Relaxed surfaces of RbNi5As3 (Cmcm)

Miller indices refer to the conventional cell with roughly a = 3.8 Å, b = 12.6 Å, c = 12.1 Å. A slab's termination, or an adsorbate's site, needn't be the most stable one. Unless it was free, the lattice is the bulk crystal's, which may come from another functional.

A (021) slab (24 As, 40 Ni and 8 Rb atoms), relaxed in r2SCAN with the first 24 atoms held:
72
Lattice="7.418 0 0 1.8545 13.5761 0 0 0 26.8905" pbc="T T F"
Ni 1.855 2.62 11.441
Ni 5.564 2.62 11.441
Ni 3.709 4.277 12.552
Ni 7.418 4.277 12.552
As 3.709 8.683 12.684
As 7.418 8.683 12.684
As 3.709 1.942 12.777
As 7.418 1.942 12.777
Ni 1.855 10.162 12.919
Ni 5.564 10.162 12.919
Rb 3.709 12.974 13.445
Rb 7.418 12.974 13.445
Ni 1.855 3.023 13.898
Ni 5.564 3.023 13.898
Rb 1.855 6.648 14.351
Rb 5.564 6.648 14.351
Ni 3.709 9.459 14.877
Ni 7.418 9.459 14.877
As 3.709 4.103 15.02
As 7.418 4.103 15.02
As 1.855 10.938 15.113
As 5.564 10.938 15.113
Ni 3.709 1.768 15.244
Ni 7.418 1.768 15.244
Rb 1.852 10.386 7.706
Rb 3.706 4.042 8.517
Rb 7.42 4.014 8.531
Ni 7.418 0.254 8.602
Ni 5.563 13.462 8.795
As 1.902 1.286 9.389
As 5.517 1.287 9.389
As 3.729 8.047 9.471
As 7.397 8.047 9.471
Ni 1.855 6.7 9.663
Ni 5.563 6.655 9.662
Ni 3.503 12.638 10.043
Ni 7.624 12.639 10.043
As 5.563 11.7 10.431
Ni 7.417 0.853 10.841
Ni 3.841 10.169 10.801
Ni 7.286 10.171 10.805
Ni 3.711 0.758 10.908
As 1.855 11.382 10.981
Ni 1.854 8.589 11.121
Ni 5.565 8.433 11.207
As 1.856 5.07 11.32
As 5.562 5.069 11.334
Ni 3.697 6.609 11.394
Ni 7.43 6.604 11.39
Ni 1.862 3.445 16.373
Ni 5.556 3.445 16.374
Ni 1.852 13.04 16.427
Ni 5.566 13.029 16.41
As 1.861 0.999 16.508
As 5.557 1 16.511
Ni 7.419 11.133 16.629
Ni 3.708 11.174 16.604
As 3.707 8.043 16.896
As 7.42 8.155 16.91
Ni 3.709 5.312 17.02
Ni 1.886 9.487 16.969
Ni 5.532 9.479 16.96
Ni 7.418 5.225 17.05
Ni 1.814 6.935 17.545
Ni 5.603 6.936 17.544
Ni 3.72 12.945 18.14
Ni 7.408 12.937 18.137
As 1.88 4.763 18.283
As 5.538 4.765 18.284
As 1.858 11.541 18.29
As 5.56 11.514 18.267
Rb 7.415 2.11 19.457

A (001) slab (12 As, 20 Ni and 4 Rb atoms), relaxed in r2SCAN:
36
Lattice="6.4416 0 0 -2.1356 7.1039 0 0 0 27.9936" pbc="T T F"
Rb 3.18 2.718 7.609
As -0.043 3.875 8.405
Ni 0.088 1.847 9.408
Ni -1.028 5.649 9.396
Ni 1.274 4.272 10.304
As 3.436 4.96 10.412
Ni 2.316 0.701 10.459
As 4.496 1.307 10.454
Ni -1.032 3.571 10.879
Ni 0.023 0.019 11.056
As 0.933 2.245 11.486
As -0.142 5.756 11.494
Ni 3.165 2.916 11.685
Ni 2.086 6.417 11.75
Ni 5.298 1.649 12.68
Ni 4.253 5.118 12.673
Rb 2.019 0.616 13.99
As 4.135 3.19 14.029
Rb 0.951 4.168 14.004
As 3.067 6.742 13.965
Ni 5.321 1.566 15.321
Ni 4.23 5.201 15.314
Ni 3.153 2.865 16.243
Ni 2.097 6.468 16.308
As 0.926 2.204 16.499
As -0.135 5.797 16.508
Ni -1.044 3.571 16.937
Ni 0.036 0.019 17.115
Ni 1.248 4.253 17.535
As 3.429 4.859 17.539
As 4.503 1.408 17.582
Ni 2.342 0.72 17.689
Ni 0.04 2.097 18.598
Ni -0.98 5.399 18.585
As 1.024 0.323 19.589
Rb 2.112 6.27 20.385

A (130) slab (24 As, 40 Ni and 8 Rb atoms), relaxed in r2SCAN:
72
Lattice="8.3071 0 0 0 12.0936 0 0 0 27.8617" pbc="T T F"
Rb 4.652 9.07 7.725
As 0.994 9.07 8.117
Ni 1.68 7.022 8.962
Ni 1.68 11.118 8.962
Ni 7.679 7.847 9.189
Ni 7.679 10.294 9.189
As 8.17 0.372 9.386
As 8.17 5.675 9.386
Ni 5.875 6.132 9.888
Ni 5.875 12.009 9.888
As 3.603 6.479 10.047
As 3.603 11.662 10.047
Rb 7.251 3.023 10.785
As 6.686 9.07 10.778
Ni 1.63 0.719 10.89
Ni 4.08 1.676 10.93
Ni 4.08 4.37 10.93
Ni 1.63 5.327 10.89
Rb 1.895 9.07 11.305
As 2.309 3.023 11.519
Ni 7.612 6.724 11.473
Ni 7.612 11.416 11.473
Ni 5.02 7.765 11.679
Ni 5.02 10.376 11.679
As 5.676 0.487 12.172
As 5.676 5.56 12.172
Ni 3.312 6.148 12.563
Ni 3.312 11.993 12.563
As 1.013 6.486 12.96
As 1.013 11.654 12.96
Ni 1.577 1.741 13.378
Ni 1.577 4.306 13.378
As 4.363 9.07 13.569
Ni 7.373 0.756 13.713
Ni 7.373 5.291 13.713
Rb 4.805 3.023 13.926
Rb 7.696 9.07 13.936
Ni 5.128 6.802 14.148
Ni 5.128 11.338 14.148
As 8.138 3.023 14.292
Ni 2.617 7.788 14.483
Ni 2.617 10.353 14.483
As 3.181 0.439 14.901
As 3.181 5.608 14.901
Ni 0.882 0.101 15.299
Ni 0.882 5.946 15.299
As 6.825 6.533 15.69
As 6.825 11.607 15.69
Ni 7.481 1.718 16.183
Ni 7.481 4.329 16.183
As 1.885 9.07 16.342
Ni 4.889 0.678 16.389
Ni 4.889 5.369 16.389
Rb 2.299 3.023 16.557
Ni 0.114 7.723 16.932
Ni 0.114 10.417 16.932
Ni 2.564 6.766 16.972
Ni 2.564 11.374 16.972
As 5.815 3.023 17.083
Rb 5.25 9.07 17.077
As 0.591 0.432 17.815
As 0.591 5.615 17.815
Ni 6.626 0.085 17.974
Ni 6.626 5.962 17.974
As 4.331 6.418 18.476
As 4.331 11.722 18.476
Ni 4.822 1.8 18.672
Ni 4.822 4.247 18.672
Ni 2.514 0.975 18.9
Ni 2.514 5.071 18.9
As 3.2 3.023 19.745
Rb 7.849 3.023 20.137

A (134) slab (36 As, 60 Ni and 12 Rb atoms), relaxed in r2SCAN:
108
Lattice="8.3071 0 0 1.6291 16.3596 0 0 0 28.1219" pbc="T T F"
Rb 1.628 1.356 7.309
As 2.31 4.491 8.406
As 4.876 1.077 8.501
Rb 7.117 7.949 8.661
Ni 3.486 14.274 8.662
Ni 6.561 2.574 8.758
As 2.652 12.103 8.83
As 7.191 13.173 8.857
Ni 8.338 4.447 9.038
Ni 4.107 5.824 8.995
Ni 5.783 15.074 8.992
Ni 5.003 12.592 9.099
Ni 4.093 3.235 9.32
Ni 4.065 10.255 9.278
As 6.052 4.705 9.433
As 3.434 8.037 9.551
Rb 9.072 15.701 9.629
Ni 1.829 6.301 9.714
Ni 6.785 11.214 9.948
Ni 9.027 12.407 10.191
As 8.211 2.488 10.355
As 3.969 15.582 10.412
Ni 4.145 0.717 10.642
Ni 1.788 3.884 10.629
As 8.482 10.167 10.947
Ni 3.213 13.232 10.9
Ni 5.809 2.708 11.091
Ni 2.445 10.848 11.078
As 4.809 11.388 11.11
Ni 1.741 8.352 11.156
Ni 1.584 1.287 11.367
Ni 7.56 4.553 11.437
As 3.502 2.714 11.603
Ni 4.259 9.14 11.631
As 0.863 6.246 11.734
Rb 4.3 5.795 12.028
Rb 6.513 13.97 12.034
As 1.467 13.612 12.342
Ni 6.558 10.543 12.422
As 5.737 0.686 12.455
Ni 7.64 2.104 12.636
Ni 3.244 15.194 12.598
As 5.989 8.317 12.937
Ni 9.033 11.416 12.876
Ni 8.329 8.912 13.009
Ni 3.353 0.781 13.062
As 2.362 9.516 13.073
Ni 7.465 6.462 13.269
Ni 9.045 15.762 13.373
Ni 5.079 2.658 13.542
As 1.003 0.84 13.641
As 6.825 4.216 13.67
Ni 1.71 7.317 13.778
Rb 1.83 3.938 14.018
Rb 3.993 12.087 14.104
Ni 4.113 8.708 14.343
As 7.305 11.809 14.452
As 4.82 15.185 14.481
Ni 9.052 13.367 14.58
Ni 5.085 0.263 14.749
Ni 6.665 9.563 14.853
As 3.461 6.509 15.049
Ni 5.802 7.113 15.113
Ni 2.47 15.244 15.06
Ni 5.097 4.61 15.246
As 8.141 7.708 15.185
Ni 2.579 0.831 15.524
Ni 6.49 13.922 15.486
Ni 7.572 5.483 15.7
As 8.393 15.339 15.666
As 4.356 2.413 15.78
Rb 7.617 2.056 16.088
Rb 1.523 10.231 16.094
As 4.96 9.779 16.388
Ni 1.564 6.885 16.491
As 2.321 13.311 16.519
Ni 6.57 11.472 16.685
Ni 4.239 14.738 16.755
As 1.014 4.637 17.012
Ni 3.378 5.177 17.044
Ni 4.082 7.673 16.966
Ni 8.321 13.317 17.031
Ni 2.61 2.793 17.222
As 5.648 5.858 17.175
Ni 4.035 12.141 17.493
Ni 1.678 15.309 17.48
As 1.854 0.443 17.71
As 5.919 13.537 17.767
Ni 5.103 3.618 17.931
Ni 7.346 4.811 18.174
Ni 3.994 9.724 18.408
Rb 5.058 0.325 18.493
As 2.389 7.988 18.571
As 8.078 11.32 18.689
Ni 1.758 5.771 18.844
Ni 1.73 12.79 18.802
Ni 0.82 3.433 19.023
Ni 8.347 0.952 19.13
Ni 1.716 10.201 19.127
Ni 5.792 11.578 19.084
As 6.939 2.853 19.265
As 3.171 3.922 19.291
Ni 7.569 13.451 19.364
Ni 2.337 1.751 19.46
Rb 7.013 8.077 19.461
As 9.254 14.948 19.621
As 3.513 11.534 19.716
Rb 4.195 14.669 20.813

A (113) slab (24 As, 40 Ni and 8 Rb atoms), relaxed in r2SCAN with the first 29 atoms held:
72
Lattice="6.4416 0 0 3.2034 16.1184 0 0 0 26.5066" pbc="T T F"
Ni 1.204 2.306 11.629
Ni 6.373 11.665 11.622
Rb 3.032 13.3 11.724
As 3.413 1.638 11.925
Ni 6.442 9.074 11.948
Ni 4.17 10.094 11.936
As 6.267 0.391 11.97
Ni 2.272 8.053 11.959
Rb 3.41 4.847 12.171
Ni 6.51 6.483 12.273
Ni 5.238 15.842 12.266
As 4.481 7.844 12.659
As 6.668 4.2 12.906
Ni 5.442 2.192 13.227
Ni 6.373 13.607 13.334
Ni 7.509 15.959 13.28
As 5.148 11.599 13.654
As 7.335 7.956 13.901
Ni 5.305 9.317 14.287
Ni 3.34 16.076 14.294
Rb 8.406 10.952 14.389
Ni 1.204 5.705 14.624
Ni 5.374 6.726 14.613
Ni 3.102 7.746 14.601
As 8.403 14.162 14.635
As 5.548 15.408 14.59
Rb 2.342 2.499 14.836
Ni 5.442 4.134 14.938
Ni 4.17 13.493 14.931
Rb 4.45 15.507 7.553
Ni 5.406 2.159 8.238
Ni 6.475 4.546 8.37
Rb 4.152 7.433 8.438
As 4.419 0.173 8.526
As 2.925 12.631 8.502
Ni 7.579 13.988 9.107
As 0.954 2.566 9.233
As 4.428 4.017 9.162
Ni 2.233 4.502 9.374
Ni 7.537 11.494 9.406
Ni 5.152 12.491 9.422
Ni 3.416 10.674 9.528
Ni 3.153 2.014 9.553
Ni 7.471 8.765 9.769
As 5.596 10.215 9.886
As 7.456 6.454 9.974
Ni 5.356 2.193 10.69
Ni 6.454 4.45 10.687
Ni 7.442 15.942 10.763
As 6.17 13.946 10.963
As 8.406 10.276 11.243
As 3.406 5.498 15.293
As 5.654 1.851 15.592
Ni 6.46 13.576 15.826
Ni 7.572 15.976 15.794
Ni 5.329 11.312 16.026
As 4.192 9.243 16.4
As 6.218 5.583 16.68
Ni 4.287 6.961 16.811
Ni 1.964 5.143 17.034
Ni 8.676 13.762 16.979
Ni 6.666 3.311 17.137
Ni 4.277 4.309 17.149
Ni 3.106 11.254 17.139
As 7.34 11.796 17.305
As 4.429 13.12 17.304
Ni 4.251 1.827 17.446
Rb 7.454 8.453 18.015
As 7.429 15.653 18.037
As 2.451 3.173 18.05
Ni 6.446 13.656 18.239
Rb 0.964 0.253 18.924

A (114) slab (30 As, 50 Ni and 10 Rb atoms), relaxed in r2SCAN:
90
Lattice="6.4416 0 0 -2.1704 18.658 0 0 0 27.5447" pbc="T T F"
Rb 4.206 6.553 8.005
Rb 4.432 14.889 8.029
As 0.967 1.939 8.122
Ni 3.002 0.921 8.43
As 2.869 11.893 8.58
Ni 5.462 1.119 9.113
As 1.168 15.545 9.15
Ni 2.155 17.571 9.051
Ni 0.986 8.045 9.257
Ni 3.336 9.794 9.299
Ni 1.034 10.675 9.369
Ni 1.129 13.182 9.355
As 0.975 5.79 9.489
Ni 5.08 11.618 9.456
Ni 0.434 3.537 9.619
As -0.919 9.316 9.578
As 4.189 17.8 10.116
Ni 1.229 1.136 10.317
Ni -0.074 17.181 10.43
As 3.502 0.505 10.536
Rb 3.577 3.707 10.514
As 1.934 9.158 10.986
As -0.289 12.797 11.159
Ni 1.025 14.8 11.293
Ni 2.241 6.817 11.355
Ni 0.07 5.234 11.525
Ni -0.029 7.822 11.533
Ni 2.174 17.117 11.512
Ni 4.17 8.827 11.582
Ni -0.179 10.419 11.553
Ni 5.555 0.78 11.743
As 0.293 2.875 11.804
Rb 2.999 12.081 11.877
As 4.458 6.501 11.953
Ni -1.969 17.136 12.405
As 3.085 15.182 12.534
Ni -1.187 14.493 12.732
As 0.214 16.435 12.704
As 0.868 6.479 13.35
Rb 2.391 0.895 13.434
As 5.102 10.106 13.537
Ni -0.152 12.157 13.463
Ni 5.483 2.508 13.736
Ni 1.219 4.12 13.67
Ni 5.374 5.134 13.772
Ni 5.265 7.76 13.808
Ni 1.068 14.463 13.772
Ni 3.087 6.148 13.875
As 5.646 0.162 14.008
Rb 1.915 9.373 14.11
Ni 2.287 16.769 14.081
As 3.438 3.789 14.195
As 1.921 12.491 14.84
Ni 3.322 14.433 14.813
As -0.949 13.744 15.01
Ni 4.105 11.79 15.14
As -0.152 3.767 15.592
As 4.013 7.393 15.741
Rb -0.864 16.845 15.668
Ni 5.192 9.488 15.802
Ni 0.136 1.441 15.963
Ni 4.335 2.446 16.012
Ni 4.236 5.034 16.019
Ni -0.039 11.809 16.033
Ni 2.314 18.507 15.992
Ni 2.065 3.451 16.19
Ni 1.11 14.126 16.252
As 2.425 16.129 16.385
As 2.372 1.11 16.559
Rb 0.729 6.561 17.03
As 0.804 9.763 17.009
Ni 2.21 11.745 17.114
Ni 3.077 9.132 17.228
As 4.389 11.126 17.429
Ni 3.872 6.731 17.925
As 5.225 0.952 17.966
As 3.331 4.478 18.056
Ni 3.497 17.308 18.088
Ni 0.97 0.473 18.245
Ni 1.007 15.743 18.19
Ni 1.101 18.251 18.175
Ni 3.32 2.223 18.288
Ni 5.286 9.149 18.431
As 0.968 13.381 18.395
Ni -0.019 11.355 18.494
As -0.734 17.032 18.964
Ni 1.304 9.347 19.115
As 3.339 8.329 19.423
Rb 0.1 3.715 19.54
Rb 4.145 14.036 19.516

A (151) slab (36 As, 60 Ni and 12 Rb atoms), relaxed in r2SCAN with the first 45 atoms held:
108
Lattice="11.1371 0 0 3.088 12.2669 0 0 0 28.8724" pbc="T T F"
Ni 11.118 0.588 12.184
Ni 3.765 6.718 12.204
As 10.641 5.411 12.276
Ni 8.608 4.168 12.362
Ni 1.873 4.929 12.411
As 4.242 4.447 12.545
Ni 6.275 5.69 12.459
Ni 11.118 3.14 12.618
Ni 3.765 9.27 12.637
As 9.174 1.793 12.821
As 10.641 10.48 13.137
Ni 6.275 10.156 13.218
Rb 8.786 7.852 13.259
Ni 13.01 10.891 13.423
Rb 3.009 1.663 13.588
Ni 8.608 11.625 13.629
As 4.242 11.301 13.71
As 2.621 7.721 14.026
Ni 8.03 0.244 14.21
Ni 11.814 6.374 14.229
As 7.553 5.067 14.302
Ni 5.52 3.824 14.388
Ni 9.922 4.585 14.436
Ni 3.187 5.346 14.485
Ni 8.03 2.796 14.643
As 1.154 4.103 14.571
Ni 11.814 8.926 14.663
As 6.085 1.449 14.846
Ni 3.187 9.812 15.244
As 7.553 10.136 15.163
Rb 5.698 7.508 15.285
Ni 9.922 10.547 15.449
Rb 11.058 1.318 15.613
As 12.291 10.957 15.735
Ni 5.52 11.281 15.654
As 10.67 7.377 16.052
Ni 8.03 12.167 16.235
As 4.465 4.723 16.327
Ni 8.726 6.03 16.255
Ni 2.432 3.48 16.413
Ni 6.834 4.241 16.462
Ni 11.236 5.002 16.51
As 9.203 3.759 16.596
Ni 4.942 2.452 16.668
Ni 8.726 8.582 16.688
As 11.732 8.749 8.217
As 10.404 5.187 8.405
Rb 4.186 8.419 8.394
Ni 9.984 7.398 8.478
Rb 9.364 2.069 8.565
Ni 8.057 5.955 8.587
Ni 12.241 6.55 8.771
As 7.94 8.29 8.823
Ni 9.746 9.767 9.047
As 5.751 11.377 9.038
Ni 12.167 10.621 9.394
Ni 7.995 11.609 9.48
As 10.321 11.936 9.56
Ni 0.726 0.128 9.819
As 2.704 5.737 10.149
Ni 11.745 4.527 10.274
Ni 3.033 0.949 10.394
As 7.261 4.828 10.447
Ni 9.431 5.661 10.45
Ni 6.782 7.073 10.384
Ni 6.909 9.608 10.449
Ni 4.943 5.285 10.455
Ni 3.02 3.496 10.741
As 1.102 2.207 10.755
As 13.763 10.799 11.015
Rb 11.806 8.159 11.349
Ni 9.382 10.759 11.308
Rb 6.086 2.039 11.357
Ni 5.004 11.01 11.37
Ni 11.73 11.975 11.546
As 7.287 11.654 11.699
As 5.672 8.193 11.977
As 3.077 1.038 16.897
As 4.459 9.767 17.171
Ni 11.194 9.476 17.302
Ni 6.802 10.338 17.447
Rb 2.612 7.135 17.519
Rb 7.95 0.995 17.573
Ni 13.563 10.913 17.625
As 9.138 10.623 17.856
Ni 5.665 5.68 18.128
As 7.587 6.968 18.118
Ni 4.955 11.814 18.242
Ni 1.722 2.111 18.364
Ni 3.723 3.886 18.406
As 1.412 4.356 18.388
Ni 10.512 3.317 18.517
Ni 5.652 8.233 18.487
Ni 8.089 4.6 18.553
As 5.959 3.441 18.723
As 11.214 0.734 19.025
Ni 7.958 9.046 19.088
As 12.524 9.506 19.246
Ni 3.737 9.893 19.407
Ni 10.604 10.75 19.571
As 5.993 10.116 19.788
Ni 12.894 11.579 20.002
Ni 7.476 2.583 20.15
Rb 10.526 6.983 20.24
Ni 9.736 1.757 20.358
As 9.27 3.958 20.409
Rb 4.371 0.814 20.498
As 7.961 0.395 20.827

A (111) slab (36 As, 60 Ni and 12 Rb atoms), relaxed in r2SCAN:
108
Lattice="6.4416 0 0 2.1356 25.2089 0 0 0 26.1241" pbc="T T F"
Rb 2.227 2.378 7.837
Rb 5.263 8.01 7.907
Rb 3.21 14.441 8.088
Ni 8.45 24.779 8.139
Rb 5.424 20.766 8.235
As 2.05 6.15 8.315
As 2.981 18.092 8.291
As 5.442 3.449 8.543
As 6.465 15.652 8.73
Ni 2.122 20.11 8.838
Ni 4.141 23.856 8.882
As 6.401 24.251 8.879
Ni 3.943 5.119 9.134
Ni 2.051 8.351 9.125
Ni 4.907 17.296 9.183
Ni 1.985 22.716 9.273
Ni 6.685 5.204 9.444
As 5.183 11.481 9.39
Ni 7.527 17.656 9.489
Ni 7.175 10.363 9.628
Ni 5.225 1.34 9.739
Ni 3.147 10.426 9.866
As 0.813 0.109 10.101
Ni 6.199 13.6 10.07
As 1.808 12.298 10.363
Ni 2.301 6.346 10.638
Ni 3.329 18.725 10.56
Ni 3.069 0.064 10.702
Ni 5.257 3.73 10.815
As 2.44 21.09 10.788
Ni 6.297 16.091 10.964
As 5.618 18.4 11.032
As 4.594 5.977 11.115
Ni 7.468 24.28 11.057
As 1.292 8.745 11.165
Ni 4.037 12.458 11.183
Ni 3.34 23.319 11.437
As 0.927 4.749 11.623
Ni 6.351 11.597 11.646
As 3.992 2.013 11.663
As 1.966 17.192 11.653
Ni 7.663 19.421 11.94
As 5.041 14.461 11.973
Ni 6.609 6.916 12.135
As 5.567 23.349 12.141
Ni 3.115 4.289 12.172
Ni 2.248 10.768 12.181
Ni 4.163 16.804 12.233
Ni 7.601 22.025 12.488
Rb 0.817 1.773 12.72
As 4.462 10.756 12.815
Rb 1.862 14.283 12.927
Ni 6.544 9.434 13.02
Ni 4.204 0.168 13.104
Ni 5.374 4.801 13.062
Ni 6.442 17.405 13.062
Rb 4.58 20.528 13.197
As 8.421 24.055 13.309
Rb 3.489 7.829 13.404
Ni 5.282 12.785 13.636
Ni 2.278 18.007 13.891
Ni 4.194 24.043 13.943
Ni 4.139 2.686 13.989
Ni 1.191 5.312 13.952
As 7.317 11.462 13.984
Ni 5.22 15.39 14.184
As 7.843 20.349 14.152
As 3.379 4.853 14.501
As 6.755 7.588 14.461
As 4.475 17.619 14.471
Ni 6.533 23.214 14.478
Ni 3.102 11.491 14.687
Ni 2.405 22.352 14.941
As 3.014 0.856 14.959
As 6.154 3.625 15.009
Ni 5.415 10.531 15.067
As 7.266 16.41 15.092
Ni 6.586 18.719 15.16
Ni 5.491 5.872 15.31
As 4.001 13.72 15.336
Ni 1.237 9.538 15.422
Ni 2.005 3.256 15.486
Ni 3.112 16.085 15.564
As 4.634 22.512 15.761
As 3.493 9.492 16.023
Ni 6.685 21.211 16.054
Ni 3.294 24.385 16.258
Ni 5.522 8.261 16.385
Ni 5.709 24.447 16.496
Ni 5.357 17.154 16.635
Ni 4.063 4.397 16.68
As 7.701 23.329 16.734
Ni 4.457 12.095 16.851
Ni 1.535 17.514 16.941
Ni 2.255 1.25 17
Ni 6.805 4.483 16.99
As 6.483 10.559 17.245
Ni 2.301 10.954 17.242
Ni 4.32 14.7 17.286
As 6.418 19.159 17.394
As 5.305 6.153 17.581
As 2.256 3.451 17.809
As 3.46 16.718 17.833
Rb 7.459 14.045 17.889
Ni 4.434 10.031 17.985
Rb 3.232 20.369 18.036
Rb 5.485 1.591 18.218
Rb 2.079 7.224 18.287

A (132) slab (30 As, 50 Ni and 10 Rb atoms), relaxed in r2SCAN:
90
Lattice="8.3071 0 0 -3.339 13.2891 0 0 0 28.1892" pbc="T T F"
Rb 1.467 13.168 8.022
Rb 2.025 6.546 8.113
Ni 4.319 11.318 8.349
As 5.657 3.029 8.568
Ni -0.844 4.443 8.726
As -1.531 6.682 8.683
Ni -1.732 12.011 8.654
As -0.193 10.37 8.899
Ni 3.384 3.188 9.168
As 3.523 9.325 9.153
Ni -2.438 9.736 9.154
Ni 5.17 5.128 9.273
Ni 1.648 1.193 9.398
As 1.106 3.475 9.458
As 4.759 13.148 9.555
Ni 7.423 2.13 9.819
Ni 5.104 7.523 10.046
Ni -0.666 8.437 10.143
Ni 1.565 10.048 10.359
Ni 4.076 11.011 10.752
Ni 5.124 3.139 10.876
As 3.239 1.744 11.007
As 4.209 5.705 11.198
Ni 2.6 4.025 11.445
As 5.707 9.26 11.443
Ni 3.343 8.699 11.521
Ni 0.858 2.187 11.614
Rb -0.645 5.376 11.633
Rb -0.969 12.021 11.638
As 1.009 8.117 11.661
Ni 7.423 0.127 11.761
As 2.303 11.84 11.955
As 6.843 2.337 12.152
Ni 4.926 0.873 12.315
Ni 2.49 6.423 12.524
Ni 5.08 7.384 12.776
Ni -0.886 8.907 12.98
Ni 1.601 9.882 13.114
Ni 2.656 2.078 13.3
As 0.72 0.711 13.561
As 1.85 4.446 13.665
As 3.183 8.171 13.918
Ni 0.111 2.913 14
Ni 6.678 0.936 14.095
Rb 5.159 4.249 14.105
Ni 0.855 7.58 14.095
Rb 4.858 10.912 14.084
Ni 1.599 12.248 14.189
As -1.474 6.99 14.271
As -0.14 10.714 14.524
As 4.329 1.161 14.628
Ni -0.946 13.083 14.89
Ni 0.109 5.279 15.075
Ni 2.596 6.254 15.209
Ni 4.937 7.777 15.413
Ni -0.78 8.738 15.666
Ni 0.123 0.999 15.874
As 3.174 12.824 16.037
As -0.593 3.321 16.234
Ni 5.933 1.745 16.428
As 0.701 7.044 16.528
Rb 2.679 3.14 16.552
Rb 2.355 9.785 16.556
Ni 0.852 12.974 16.576
As 4.31 5.901 16.746
Ni 6.674 6.462 16.669
Ni -0.89 11.136 16.744
As 5.808 9.456 16.991
As 1.81 0.128 17.182
Ni 4.893 12.022 17.313
Ni 5.941 4.15 17.437
Ni 0.145 5.113 17.83
Ni 2.376 6.724 18.046
Ni 4.913 7.638 18.143
Ni 2.594 13.031 18.37
As 5.258 2.013 18.635
As 0.604 11.686 18.732
Ni 3.4 0.679 18.792
Ni 4.847 10.033 18.916
Ni 4.148 5.425 19.035
As 6.494 5.836 19.037
Ni -1.674 11.973 19.021
As 1.902 4.791 19.29
Ni 3.442 3.149 19.536
As 3.241 8.479 19.506
Ni 2.554 10.718 19.463
As 4.36 12.132 19.621
Ni 5.698 3.843 19.84
Rb -0.315 8.615 20.076
Rb 0.243 1.993 20.168

A (010) slab (12 As, 20 Ni and 4 Rb atoms), relaxed in r2SCAN:
36
Lattice="3.709 0 0 0 12.0936 0 0 0 26.8132" pbc="T T F"
Rb 0 3.023 7.81
Ni 0 6.969 8.203
Ni 0 11.172 8.203
As 1.855 0.392 8.683
As 1.855 5.655 8.683
As 0 9.07 9.096
Ni 1.855 7.763 9.771
Ni 1.855 10.378 9.771
Ni 0 0.081 10.36
Ni 0 5.965 10.36
Ni 1.855 1.727 10.811
Ni 1.855 4.32 10.811
As 0 3.023 11.506
As 1.855 6.463 11.804
As 1.855 11.677 11.804
Rb 0 9.07 12.485
Ni 0 0.753 12.709
Ni 0 5.294 12.709
Ni 1.855 6.8 14.104
Ni 1.855 11.34 14.104
Rb 1.855 3.023 14.328
As 0 0.416 15.009
As 0 5.63 15.009
As 1.855 9.07 15.308
Ni 0 7.774 16.002
Ni 0 10.366 16.002
Ni 1.855 6.128 16.453
Ni 1.855 12.012 16.453
Ni 0 1.716 17.042
Ni 0 4.331 17.042
As 1.855 3.023 17.717
As 0 6.439 18.131
As 0 11.702 18.131
Ni 1.855 0.922 18.61
Ni 1.855 5.125 18.61
Rb 1.855 9.07 19.003

A (021) slab (24 As, 40 Ni and 8 Rb atoms), relaxed in r2SCAN:
72
Lattice="3.709 0 0 0 27.1522 0 0 0 26.8905" pbc="T T F"
Rb 1.855 11.92 8.015
Rb 0 25.519 8.057
Ni 0 21.445 8.429
As 0 2.514 9.022
As 0 9.237 9.021
As 1.855 15.981 9.024
As 1.855 22.767 9.002
Ni 1.855 1.115 9.18
Ni 0 14.611 9.206
Ni 0 7.075 9.769
Ni 1.855 20.572 9.792
Ni 1.855 8.731 10.277
Ni 1.855 18.033 10.325
Ni 0 4.551 10.354
As 1.855 5.923 10.444
As 0 19.387 10.365
Ni 0 22.43 10.494
Ni 1.855 2.911 10.713
Ni 0 16.418 10.734
As 0 12.993 10.845
As 1.855 26.65 10.826
Ni 0 1.027 10.903
Ni 0 10.541 10.949
Ni 1.855 14.525 10.933
Ni 1.855 24.197 10.961
Ni 0 25.838 12.028
Ni 1.855 12.176 12.062
As 0 3.086 12.2
As 1.855 16.617 12.222
As 1.855 9.871 12.31
As 0 23.571 12.406
Ni 1.855 4.582 12.496
Ni 0 18.109 12.503
Rb 0 7.347 12.984
Rb 1.855 20.96 12.951
Ni 0 10.931 13.429
Ni 1.855 24.63 13.462
Rb 1.855 1.062 13.907
Rb 0 14.601 13.94
Ni 0 3.828 14.394
Ni 1.855 17.452 14.387
As 1.855 11.991 14.484
As 0 25.691 14.58
As 1.855 5.323 14.69
As 0 18.944 14.668
Ni 0 23.386 14.828
Ni 1.855 9.724 14.862
Ni 0 11.364 15.93
Ni 1.855 25.021 15.942
Ni 1.855 7.382 15.987
Ni 0 21.036 15.957
As 1.855 22.568 16.045
As 0 8.912 16.065
Ni 0 5.498 16.177
Ni 1.855 19.143 16.157
As 0 2.486 16.447
Ni 1.855 13.131 16.397
Ni 1.855 3.859 16.536
As 1.855 16.174 16.526
Ni 0 17.529 16.565
Ni 0 26.831 16.614
Ni 1.855 1.335 17.122
Ni 0 14.989 17.099
Ni 0 7.295 17.711
Ni 1.855 20.95 17.685
As 1.855 5.895 17.869
As 0 12.795 17.889
As 0 19.581 17.867
As 1.855 26.325 17.869
Ni 1.855 14.117 18.461
Rb 1.855 10.042 18.833
Rb 0 23.641 18.875

A (021) slab (12 As, 20 Ni and 4 Rb atoms), relaxed in r2SCAN with the first 11 atoms held:
36
Lattice="3.709 0 0 1.8545 13.5761 0 0 0 26.4374" pbc="T T F"
Ni 1.855 12.247 12.099
As 3.709 3.077 12.231
As 1.855 9.912 12.324
Ni 1.855 4.556 12.466
Rb 3.709 7.368 12.992
Ni 3.709 10.993 13.445
Rb 1.855 1.042 13.898
Ni 3.709 3.853 14.424
As 1.855 12.073 14.567
As 1.855 5.332 14.66
Ni 1.855 9.738 14.791
Rb 1.855 11.959 8.044
Ni 1.855 7.937 8.31
As 3.709 9.203 8.944
As 3.709 2.439 9.03
Ni 1.855 1.055 9.207
Ni 3.709 7.009 9.71
Ni 3.709 4.496 10.34
As 1.855 5.873 10.38
Ni 1.855 8.721 10.453
Ni 1.855 2.861 10.727
Ni 3.709 0.99 10.939
Ni 3.709 10.562 10.932
As 3.709 13.021 10.861
Ni 3.709 11.412 15.918
Ni 1.855 7.422 15.962
As 3.709 8.959 16.043
Ni 3.709 5.54 16.163
As 3.709 2.496 16.446
Ni 1.855 3.878 16.52
Ni 1.855 13.239 16.585
Ni 1.855 1.335 17.098
Ni 3.709 7.335 17.685
As 1.855 5.935 17.841
As 3.709 12.74 17.838
Rb 1.855 10.058 18.855
